Relaxed structures: Cc Cu2GeSe3(010) on P-4m2 InGaP2(100) [zincblende (110)]

1 cell of Cu2GeSe3(010) on 2 of InGaP2(100), with [001] along [011]; the film is strained by +3.5% and +1.4% in the plane and −2.0% along its normal. The learned potential PET-MAD placed the film on the substrate, for up to three pairs of terminations. DFT then relaxed up to 6 Å on each side of the interface, with the rest of the substrate held and the rest of the film rigid, and the same atoms of each slab alone.

The interface (16 Cu, 12 Ga, 8 Ge, 12 In, 24 P and 24 Se atoms), relaxed in r2SCAN+rVV10:
96
Lattice="3.9847 5.7092 0 -3.9847 5.7092 0 0 0 60.48" pbc="T T F"
P -1.998 3.951 7.589
P 1.987 3.951 7.589
In -0.006 5.305 8.156
In -0.006 11.014 8.156
P 0.001 1.534 9.729
P 0.001 7.243 9.729
Ga -1.99 8.554 9.699
Ga 1.994 8.554 9.699
P -1.993 4.134 11.728
P 1.992 4.134 11.728
In 0.001 5.697 11.761
In 0.001 11.406 11.761
P 0 1.548 13.73
Ga -1.992 2.855 13.73
Ga 1.992 2.855 13.73
P 0 7.257 13.73
In 0 0 15.722
P -1.992 4.161 15.722
P 1.992 4.161 15.722
In 0 5.709 15.722
P 0 1.548 17.714
Ga -1.992 2.855 17.714
Ga 1.992 2.855 17.714
P 0 7.257 17.714
In 0 0 19.706
P -1.992 4.161 19.706
P 1.992 4.161 19.706
In 0 5.709 19.706
P 0 1.548 21.699
Ga -1.992 2.855 21.699
Ga 1.992 2.855 21.699
P 0 7.257 21.699
In 0 0 23.691
P -1.992 4.161 23.691
P 1.992 4.161 23.691
In 0 5.709 23.691
P 0.002 1.543 25.693
Ga -1.985 2.851 25.666
Ga 1.988 2.852 25.67
P 0.001 7.255 25.699
P -2.011 4.17 27.636
P 2.015 4.168 27.646
In 0.002 0.051 27.744
In 0.002 5.694 27.692
Ga -1.888 2.834 29.582
Ga 1.894 2.828 29.592
P 0.005 7.278 29.718
P 0.001 1.475 29.811
Cu 0.003 0.07 31.531
Ge -0.004 5.788 31.54
Se -2 4.336 31.564
Se 2 4.336 31.58
Se -0.011 1.45 33.495
Se 0.012 7.154 33.476
Cu -1.994 8.505 33.476
Cu 1.988 8.529 33.462
Se -1.987 4.254 35.391
Se 1.97 4.336 35.361
Ge -3.875 5.722 35.374
Cu -0.067 5.712 35.394
Se -0.004 7.107 37.345
Cu 1.9 8.581 37.348
Se -0.029 1.485 37.355
Ge -1.89 8.578 37.367
Cu 0.003 11.381 39.232
Se -1.983 4.314 39.255
Se 1.999 4.315 39.256
Cu 0.004 5.674 39.278
Ge -1.89 2.869 41.143
Se -0.004 1.397 41.166
Cu 1.901 2.871 41.164
Se -0.032 7.197 41.154
Se -2.021 4.34 43.131
Se 1.988 4.252 43.12
Ge 0.102 5.724 43.142
Cu 3.892 5.726 43.123
Se 0.009 1.46 45.03
Se 0.007 7.17 45.031
Cu 1.995 8.527 45.007
Cu -1.988 8.528 45.053
Se -1.996 4.251 46.941
Se 1.96 4.342 46.929
Ge -3.882 5.723 46.918
Cu -0.091 5.726 46.939
Se -0.014 1.482 48.906
Se -0.006 7.125 48.875
Ge -1.889 8.604 48.929
Cu 1.91 8.584 48.931
Se 1.988 4.348 50.799
Se -1.956 4.365 50.839
Cu -3.972 5.706 50.838
Cu 0.01 5.791 50.881
Cu -1.954 8.093 52.123
Ge 2.003 8.152 52.174
Se -0.019 1.379 52.832
Se 0.062 7.11 52.911

The strained slab of Cc Cu2GeSe3(010) alone (16 Cu, 8 Ge and 24 Se atoms), relaxed in r2SCAN+rVV10:
48
Lattice="3.9847 5.7092 0 -3.9847 5.7092 0 0 0 34.56" pbc="T T F"
Se -1.954 4.259 6.532
Se 1.975 4.23 6.608
Ge 0.002 5.301 7.267
Cu 0.021 10.949 7.275
Cu -1.955 2.919 8.533
Se 0.001 1.484 8.625
Se 0.042 7.231 8.591
Cu -1.985 8.544 8.58
Se -1.989 4.271 10.54
Se 1.987 4.345 10.513
Ge -3.872 5.748 10.504
Cu -0.068 5.737 10.484
Se -0.028 1.49 12.492
Se -0.003 7.111 12.482
Ge -1.889 8.583 12.504
Cu 1.901 8.586 12.485
Se -1.982 4.319 14.392
Se 2 4.32 14.393
Cu 0.005 5.678 14.414
Cu 0.003 11.386 14.369
Se -0.003 1.401 16.303
Ge -1.889 2.873 16.28
Cu 1.902 2.876 16.301
Se -0.031 7.201 16.291
Se -2.02 4.345 18.267
Se 1.989 4.257 18.257
Ge 0.103 5.729 18.279
Cu 3.893 5.731 18.259
Cu 1.996 8.531 20.144
Se 0.01 1.464 20.167
Se 0.008 7.174 20.168
Cu -1.987 8.533 20.189
Se -1.996 4.256 22.078
Se 1.961 4.347 22.066
Ge -3.882 5.728 22.055
Cu -0.091 5.731 22.076
Se -0.013 1.487 24.042
Se -0.005 7.13 24.012
Ge -1.888 8.609 24.066
Cu 1.911 8.589 24.068
Se 1.989 4.353 25.936
Se -1.956 4.37 25.976
Cu -3.971 5.711 25.975
Cu 0.011 5.796 26.017
Cu -1.953 8.098 27.26
Ge 2.004 8.156 27.311
Se -0.019 1.384 27.969
Se 0.063 7.115 28.048

The interface (16 Cu, 12 Ga, 8 Ge, 12 In, 24 P and 24 Se atoms), relaxed in r2SCAN+rVV10:
96
Lattice="3.9847 5.7092 0 -3.9847 5.7092 0 0 0 60.48" pbc="T T F"
P -0.005 1.449 7.489
P -0.005 7.159 7.489
Ga -1.996 8.206 8.183
Ga 1.989 8.206 8.183
In 0.002 0.016 9.626
In 0.002 5.725 9.626
P -1.992 4.179 9.8
P 1.992 4.179 9.8
P 0.002 1.523 11.71
P 0.002 7.232 11.71
Ga -1.99 8.547 11.774
Ga 1.995 8.547 11.774
In 0 0 13.732
P -1.992 4.161 13.732
P 1.992 4.161 13.732
In 0 5.709 13.732
P 0 1.548 15.725
Ga -1.992 2.855 15.725
Ga 1.992 2.855 15.725
P 0 7.257 15.725
In 0 0 17.717
P -1.992 4.161 17.717
P 1.992 4.161 17.717
In 0 5.709 17.717
P 0 1.548 19.709
Ga -1.992 2.855 19.709
Ga 1.992 2.855 19.709
P 0 7.257 19.709
In 0 0 21.702
P -1.992 4.161 21.702
P 1.992 4.161 21.702
In 0 5.709 21.702
P 0 1.548 23.694
Ga -1.992 2.855 23.694
Ga 1.992 2.855 23.694
P 0 7.257 23.694
P -1.994 4.163 25.686
P 1.991 4.163 25.668
In 0.002 5.713 25.691
In 3.978 5.714 25.694
P 0.013 1.555 27.694
Ga 1.988 2.903 27.681
P -0.022 7.266 27.687
Ga 1.988 8.532 27.65
P -1.997 4.177 29.638
In 0.085 5.662 29.633
In 3.887 5.658 29.64
P 1.984 4.067 29.706
Cu 1.984 2.883 31.59
Ge 1.974 8.584 31.604
Se -0.017 1.471 31.801
Se -0.009 7.176 31.789
Se -2.001 4.298 33.517
Se 1.962 4.263 33.573
Cu -0.006 5.617 33.639
Cu -0.038 11.305 33.639
Se -0.053 1.459 35.48
Se -0.004 7.097 35.519
Ge -1.907 8.54 35.468
Cu 1.9 8.58 35.457
Se -2.023 4.223 37.443
Cu -0.12 5.697 37.445
Se 1.937 4.31 37.453
Ge -3.91 5.694 37.465
Cu -2.017 8.497 39.33
Se -0.02 1.431 39.354
Se -0.018 7.139 39.352
Cu 1.97 8.499 39.375
Ge 0.075 5.694 41.241
Se 1.961 4.222 41.264
Se -2.051 4.312 41.252
Cu 3.866 5.696 41.262
Se -0.031 1.368 43.218
Ge -1.917 2.84 43.24
Cu 1.873 2.842 43.22
Se -0.056 7.165 43.228
Se -2.013 4.285 45.129
Se 1.975 4.285 45.127
Cu -0.024 5.643 45.105
Cu -0.023 11.353 45.15
Se -0.059 1.458 47.027
Se -0.031 7.076 47.039
Ge -1.917 8.548 47.016
Cu 1.874 8.551 47.037
Se -2.025 4.241 48.972
Se 1.952 4.307 49.003
Ge -3.908 5.72 49.027
Cu -0.11 5.7 49.029
Se -0.032 1.464 50.897
Se 0.009 7.19 50.937
Cu -2.007 8.531 50.936
Cu -2.009 2.907 50.978
Cu 0.012 10.918 52.221
Ge -0.017 5.268 52.272
Se 1.946 4.205 52.93
Se -1.958 4.226 53.009
